Tetragonal Na2Ce2PCl5 from first principles

Na2Ce2PCl5 was built from Na2La2PCl5 (I4/mmm; itself a randomly generated crystal) by replacing La by Ce.

How was it computed?
The geometry is from PBE+D3(BJ) (VASP, 500 eV cutoff) under symmetry constraints.

Computing times, on virtual CPUs of a shared server
Method | k-points | Work | Runs | Total CPU time
PBE+D3(BJ) (VASP) | 6×6×6 | 4 cells of 10 atoms, relaxed | 38 | 3.9 h
This crystal was computed as one of a series. A total includes any relaxation, mostly from another method's geometry, and further runs for band edges, spin states, other properties or references, whose cells and meshes can differ.

A machine-learned potential finds that this structure, once disturbed, distorts and gains at least 29 meV per atom. PBE+D3(BJ) often misses the gap of magnetic compounds like this one. The formation energy's elemental references include orthorhombic P. The density of states is a broadened average over interpolated bands, and can be 20% or more from the value at the Fermi level itself. Bulk Na2Ce2PCl5 was computed with parallel spins. At its relaxed geometry under PBE+D3(BJ), one antiparallel start ends within 15 meV per magnetic atom, so the true order is left open.

Where are the atoms?
{"space_group": "I4/mmm (No. 139)", "abc_angstrom": [5.645, 5.645, 17.596], "angles": [90, 90, 90], "sites": [["Na", "4e", 0, 0, 0.3239], ["P", "2b", 0, 0, 0.5], ["Cl", "2a", 0, 0, 0], ["Cl", "8g", 0, 0.5, 0.1536], ["Ce", "4c", 0, 0.5, 0]]}

What does the calculation predict?
Property | PBE+D3(BJ)
Formation energy (eV/atom) | −1.803
Spin moment per atom (μB) | 0.15
Volume per atom (Å³) | 28.03
Density of states at E_F (states/eV per atom) | 1.14

It has no band gap in PBE+D3(BJ), and the states at the Fermi level are mainly Ce f.